Relaxed crystal structures

MgCdZn2O4 (I-42m), relaxed in HSE06:
{"group": "I-42m", "cell": {"a": 4.715, "c": 9.254}, "sites": [["Mg", "2a", 0, 0, 0], ["Cd", "2b", 0, 0, 0.5], ["Zn", "4d", 0, 0.5, 0.25], ["O", "8i", 0.2301, 0.2301, 0.1325]]}

MgHgZn2Se4 (I-42m), relaxed in HSE06:
{"group": "I-42m", "cell": {"a": 5.845, "c": 11.88}, "sites": [["Mg", "2a", 0, 0, 0], ["Hg", "2b", 0, 0, 0.5], ["Zn", "4d", 0, 0.5, 0.25], ["Se", "8i", 0.2429, 0.2429, 0.1341]]}

MgCdZn2O4 (Pmn21), relaxed in HSE06:
{"group": "Pmn2_1", "cell": {"a": 6.693, "b": 5.77, "c": 5.329}, "sites": [["Zn", "4b", 0.2513, 0.3361, 0], ["Cd", "2a", 0, 0.8336, -0.0015], ["Mg", "2a", 0, 0.1775, 0.5017], ["O", "4b", 0.2321, 0.3436, 0.3714], ["O", "2a", 0, 0.8428, 0.4158], ["O", "2a", 0, 0.1951, 0.8713]]}
